Relaxed structures from a DFT study of BHN(C(CH3)(NCH3))(CH3) adsorbed on Cu(111)

They can include metastable forms and reference structures, such as a clean host or a free molecule. Learned potentials proposed many of the starting structures, and made any amorphous part.

A slab (BC4Cu64H10N2), relaxed in rev-vdW-DF2 with the first 32 atoms held:
81
Lattice="10.2041 0 0 -5.102 8.837 0 0 0 25" pbc="T T F"
Cu 1.276 0.736 6
Cu 3.826 0.736 6
Cu 6.378 0.736 6
Cu 8.929 0.736 6
Cu 0 2.946 6
Cu 2.551 2.946 6
Cu 5.102 2.946 6
Cu 7.653 2.946 6
Cu -1.276 5.155 6
Cu 1.275 5.155 6
Cu 3.826 5.155 6
Cu 6.378 5.155 6
Cu -2.551 7.364 6
Cu 0 7.364 6
Cu 2.551 7.364 6
Cu 5.102 7.364 6
Cu 0 0 8.083
Cu 2.551 0 8.083
Cu 5.102 0 8.083
Cu 7.653 0 8.083
Cu -1.276 2.209 8.083
Cu 1.275 2.209 8.083
Cu 3.826 2.209 8.083
Cu 6.378 2.209 8.083
Cu -2.551 4.418 8.083
Cu 0 4.418 8.083
Cu 2.551 4.418 8.083
Cu 5.102 4.418 8.083
Cu -3.827 6.628 8.083
Cu -1.276 6.628 8.083
Cu 1.276 6.628 8.083
Cu 3.826 6.628 8.083
Cu -0.028 1.493 10.148
Cu 2.51 1.5 10.148
Cu 7.623 1.491 10.148
Cu -1.305 3.701 10.134
Cu 3.796 3.697 10.13
Cu -2.584 5.917 10.129
Cu 5.063 5.916 10.14
Cu -3.861 8.123 10.142
Cu -1.313 8.12 10.133
Cu 1.244 8.12 10.134
Cu 3.795 8.119 10.148
Cu 5.063 1.506 10.166
Cu 1.248 3.723 10.186
Cu 6.329 3.698 10.165
Cu -0.001 5.893 10.19
Cu 2.497 5.899 10.179
Cu 3.768 0.734 12.197
Cu 1.228 0.759 12.211
Cu 6.347 0.753 12.199
Cu 8.891 0.759 12.224
Cu -0.055 2.957 12.196
Cu 2.502 2.951 12.237
Cu 7.627 2.966 12.199
Cu -1.339 5.173 12.162
Cu 3.8 5.197 12.187
Cu 6.35 5.209 12.194
Cu -2.6 7.393 12.201
Cu -0.043 7.411 12.17
Cu 2.512 7.409 12.196
Cu 5.059 7.397 12.211
Cu 5.081 2.97 12.26
Cu 1.262 5.167 12.479
B 3.734 3.721 13.711
H 4.807 3.062 13.948
H -0.645 6.085 14.283
N 1.214 5.138 14.525
N 3.362 4.277 15.008
C -0.059 5.608 15.083
C 2.117 4.755 15.387
H 5.395 4.42 15.49
H -0.663 4.771 15.477
H 0.083 6.357 15.878
C 4.438 4.337 16.018
H 4.464 3.433 16.649
H 4.331 5.224 16.654
C 1.828 4.772 16.871
H 0.801 4.432 17.053
H 1.911 5.79 17.286
H 2.504 4.12 17.429

A slab (BC4Cu64H10N2), relaxed in rev-vdW-DF2 with the first 32 atoms held:
81
Lattice="10.2041 0 0 -5.102 8.837 0 0 0 25" pbc="T T F"
Cu 1.276 0.736 6
Cu 3.826 0.736 6
Cu 6.378 0.736 6
Cu 8.929 0.736 6
Cu 0 2.946 6
Cu 2.551 2.946 6
Cu 5.102 2.946 6
Cu 7.653 2.946 6
Cu -1.276 5.155 6
Cu 1.275 5.155 6
Cu 3.826 5.155 6
Cu 6.378 5.155 6
Cu -2.551 7.364 6
Cu 0 7.364 6
Cu 2.551 7.364 6
Cu 5.102 7.364 6
Cu 0 0 8.083
Cu 2.551 0 8.083
Cu 5.102 0 8.083
Cu 7.653 0 8.083
Cu -1.276 2.209 8.083
Cu 1.275 2.209 8.083
Cu 3.826 2.209 8.083
Cu 6.378 2.209 8.083
Cu -2.551 4.418 8.083
Cu 0 4.418 8.083
Cu 2.551 4.418 8.083
Cu 5.102 4.418 8.083
Cu -3.827 6.628 8.083
Cu -1.276 6.628 8.083
Cu 1.276 6.628 8.083
Cu 3.826 6.628 8.083
Cu -0.038 1.492 10.146
Cu 2.513 1.491 10.139
Cu 7.614 1.484 10.142
Cu -1.304 3.701 10.139
Cu 1.242 3.7 10.141
Cu 3.789 3.701 10.137
Cu 6.341 3.697 10.136
Cu -2.584 5.911 10.139
Cu -0.029 5.908 10.141
Cu 2.511 5.915 10.148
Cu -1.308 8.122 10.14
Cu 1.243 8.125 10.143
Cu 5.085 1.479 10.172
Cu 5.055 5.942 10.194
Cu -3.896 8.11 10.199
Cu 3.808 8.107 10.162
Cu 1.241 0.777 12.206
Cu 3.764 0.76 12.201
Cu 8.897 0.77 12.199
Cu -0.042 2.972 12.21
Cu 2.502 2.97 12.217
Cu 5.047 2.986 12.198
Cu 7.62 2.989 12.187
Cu -1.311 5.173 12.206
Cu 1.226 5.17 12.211
Cu 3.768 5.157 12.199
Cu 6.346 5.16 12.162
Cu -2.577 7.388 12.176
Cu -0.059 7.367 12.192
Cu 2.497 7.364 12.214
Cu 6.313 0.778 12.263
Cu 5.035 7.401 12.478
B 2.534 8.799 13.707
H 6.552 0.606 13.939
H -3.389 6.254 14.307
N 4.993 7.273 14.525
N 3.134 8.646 15.028
C 6.029 6.388 15.067
H 5.628 5.386 15.301
C 4.149 7.771 15.387
H 7.326 1.591 15.642
H -3.695 6.804 15.967
C 7.687 0.664 16.099
H 6.844 0.182 16.621
H 8.463 0.929 16.829
C 4.203 7.37 16.845
H 4.434 6.301 16.925
H 3.249 7.548 17.35
H 4.989 7.915 17.392

A slab (BC4Cu64H10N2), relaxed in rev-vdW-DF2 with the first 32 atoms held:
81
Lattice="10.2041 0 0 -5.102 8.837 0 0 0 25" pbc="T T F"
Cu 1.276 0.736 6
Cu 3.826 0.736 6
Cu 6.378 0.736 6
Cu 8.929 0.736 6
Cu 0 2.946 6
Cu 2.551 2.946 6
Cu 5.102 2.946 6
Cu 7.653 2.946 6
Cu -1.276 5.155 6
Cu 1.275 5.155 6
Cu 3.826 5.155 6
Cu 6.378 5.155 6
Cu -2.551 7.364 6
Cu 0 7.364 6
Cu 2.551 7.364 6
Cu 5.102 7.364 6
Cu 0 0 8.083
Cu 2.551 0 8.083
Cu 5.102 0 8.083
Cu 7.653 0 8.083
Cu -1.276 2.209 8.083
Cu 1.275 2.209 8.083
Cu 3.826 2.209 8.083
Cu 6.378 2.209 8.083
Cu -2.551 4.418 8.083
Cu 0 4.418 8.083
Cu 2.551 4.418 8.083
Cu 5.102 4.418 8.083
Cu -3.827 6.628 8.083
Cu -1.276 6.628 8.083
Cu 1.276 6.628 8.083
Cu 3.826 6.628 8.083
Cu 5.069 1.491 10.135
Cu 7.62 1.494 10.138
Cu -1.312 3.701 10.138
Cu 1.241 3.702 10.136
Cu 3.796 3.696 10.136
Cu -2.588 5.911 10.142
Cu -0.034 5.918 10.139
Cu 2.517 5.915 10.139
Cu 5.076 5.905 10.144
Cu 1.238 8.126 10.147
Cu 3.796 8.122 10.14
Cu -0.006 1.468 10.201
Cu 2.494 1.467 10.198
Cu 6.344 3.722 10.169
Cu -3.856 8.139 10.17
Cu -1.315 8.12 10.153
Cu 3.814 0.768 12.202
Cu 6.336 0.764 12.217
Cu 8.861 0.765 12.205
Cu -0.05 2.985 12.177
Cu 2.516 2.987 12.162
Cu 5.052 2.958 12.196
Cu 7.617 2.959 12.197
Cu -1.289 5.179 12.196
Cu 1.233 5.189 12.205
Cu 3.754 5.175 12.191
Cu -2.565 7.4 12.23
Cu -0.038 7.393 12.213
Cu 2.499 7.394 12.206
Cu 5.027 7.393 12.193
Cu 6.326 5.158 12.255
Cu 1.235 0.73 12.481
B -3.834 6.709 13.698
H 6.376 5.442 13.924
H 1.455 2.833 14.3
N 1.319 0.749 14.528
N -4.137 7.299 14.997
C 1.58 2.078 15.091
C -3.906 8.609 15.385
H 2.615 2.165 15.465
H 4.884 5.634 15.457
H 0.879 2.333 15.903
C 5.451 6.402 15.995
H 6.206 5.903 16.624
H 4.746 6.951 16.634
C 1.345 0.018 16.869
H 2.176 0.712 17.048
H 0.439 0.478 17.295
H -3.551 7.932 17.419

A slab (BC4Cu64H10N2), relaxed in rev-vdW-DF2 with the first 32 atoms held:
81
Lattice="10.2041 0 0 -5.102 8.837 0 0 0 25" pbc="T T F"
Cu 1.276 0.736 6
Cu 3.826 0.736 6
Cu 6.378 0.736 6
Cu 8.929 0.736 6
Cu 0 2.946 6
Cu 2.551 2.946 6
Cu 5.102 2.946 6
Cu 7.653 2.946 6
Cu -1.276 5.155 6
Cu 1.275 5.155 6
Cu 3.826 5.155 6
Cu 6.378 5.155 6
Cu -2.551 7.364 6
Cu 0 7.364 6
Cu 2.551 7.364 6
Cu 5.102 7.364 6
Cu 0 0 8.083
Cu 2.551 0 8.083
Cu 5.102 0 8.083
Cu 7.653 0 8.083
Cu -1.276 2.209 8.083
Cu 1.275 2.209 8.083
Cu 3.826 2.209 8.083
Cu 6.378 2.209 8.083
Cu -2.551 4.418 8.083
Cu 0 4.418 8.083
Cu 2.551 4.418 8.083
Cu 5.102 4.418 8.083
Cu -3.827 6.628 8.083
Cu -1.276 6.628 8.083
Cu 1.276 6.628 8.083
Cu 3.826 6.628 8.083
Cu 2.514 1.495 10.15
Cu 5.08 1.491 10.14
Cu -1.314 3.701 10.137
Cu 1.244 3.699 10.149
Cu 3.805 3.693 10.133
Cu 6.356 3.696 10.143
Cu -0.036 5.909 10.144
Cu 2.521 5.91 10.146
Cu 5.067 5.901 10.133
Cu 1.24 8.126 10.136
Cu 3.786 8.128 10.12
Cu -0.033 1.489 10.154
Cu 7.646 1.478 10.174
Cu -2.59 5.941 10.191
Cu -3.842 8.12 10.182
Cu -1.337 8.11 10.192
Cu 5.004 7.353 12.135
Cu 1.284 0.826 12.2
Cu 3.826 0.783 12.187
Cu 6.349 0.756 12.222
Cu -0.056 3.011 12.195
Cu 2.528 3.007 12.191
Cu 5.074 2.97 12.214
Cu 7.625 2.953 12.221
Cu -1.319 5.173 12.196
Cu 1.23 5.184 12.216
Cu 3.775 5.165 12.193
Cu 6.327 5.151 12.191
Cu -0.033 7.388 12.186
Cu 2.476 7.377 12.186
Cu 8.906 0.718 12.348
Cu -2.624 7.387 12.475
B -4.932 8.759 13.669
H 1.151 0.736 13.875
N -2.719 7.333 14.582
H -0.63 7.395 14.589
N 5.229 7.846 14.816
H 3.146 7.915 14.827
H -1.298 5.87 15.2
C -1.442 6.965 15.196
H 3.807 6.345 15.349
C -3.801 7.309 15.317
C 3.947 7.437 15.403
H -1.334 7.353 16.221
H 3.868 7.766 16.451
H 5.622 5.827 16.647
C 6.325 6.674 16.679
H -2.911 6.287 17.006
H -4.255 7.381 17.433

A slab (BC4Cu64H10N2), relaxed in rev-vdW-DF2 with the first 32 atoms held:
81
Lattice="10.2041 0 0 -5.102 8.837 0 0 0 25" pbc="T T F"
Cu 1.276 0.736 6
Cu 3.826 0.736 6
Cu 6.378 0.736 6
Cu 8.929 0.736 6
Cu 0 2.946 6
Cu 2.551 2.946 6
Cu 5.102 2.946 6
Cu 7.653 2.946 6
Cu -1.276 5.155 6
Cu 1.275 5.155 6
Cu 3.826 5.155 6
Cu 6.378 5.155 6
Cu -2.551 7.364 6
Cu 0 7.364 6
Cu 2.551 7.364 6
Cu 5.102 7.364 6
Cu 0 0 8.083
Cu 2.551 0 8.083
Cu 5.102 0 8.083
Cu 7.653 0 8.083
Cu -1.276 2.209 8.083
Cu 1.275 2.209 8.083
Cu 3.826 2.209 8.083
Cu 6.378 2.209 8.083
Cu -2.551 4.418 8.083
Cu 0 4.418 8.083
Cu 2.551 4.418 8.083
Cu 5.102 4.418 8.083
Cu -3.827 6.628 8.083
Cu -1.276 6.628 8.083
Cu 1.276 6.628 8.083
Cu 3.826 6.628 8.083
Cu -0.034 1.491 10.135
Cu 2.515 1.496 10.144
Cu 5.073 1.501 10.143
Cu 1.239 3.702 10.14
Cu 3.798 3.705 10.148
Cu -0.037 5.904 10.148
Cu 2.517 5.905 10.146
Cu 5.077 5.902 10.149
Cu -3.868 8.12 10.14
Cu -1.309 8.121 10.144
Cu 1.254 8.119 10.126
Cu 3.794 8.122 10.139
Cu 7.633 1.52 10.182
Cu -1.326 3.698 10.184
Cu 6.38 3.685 10.214
Cu -2.58 5.91 10.158
Cu 6.328 0.761 12.139
Cu 8.899 0.726 12.195
Cu 1.234 0.759 12.21
Cu 3.775 0.772 12.206
Cu -0.026 2.943 12.195
Cu 2.516 2.967 12.214
Cu 5.06 2.974 12.206
Cu -1.361 5.231 12.211
Cu 1.263 5.172 12.208
Cu 3.786 5.177 12.219
Cu 6.314 5.181 12.237
Cu -2.613 7.422 12.194
Cu -0.034 7.423 12.165
Cu 2.508 7.383 12.196
Cu 5.056 7.384 12.218
Cu 7.644 2.959 12.743
B -0.923 4.009 13.74
H -0.714 5.28 13.814
H 5.747 1.143 14.429
N 7.577 2.138 14.647
H 7.04 0.112 15.085
C 6.62 1.133 15.1
N -0.792 3.438 15.079
C 8.572 2.428 15.452
H 0.657 4.857 15.548
H 1.096 3.21 16.034
C 0.261 3.926 15.971
H 6.254 1.351 16.119
H 8.659 0.617 16.587
C 8.81 1.694 16.741
H -0.126 4.132 16.98
H -0.381 1.848 17.122
H 8.097 2.016 17.518
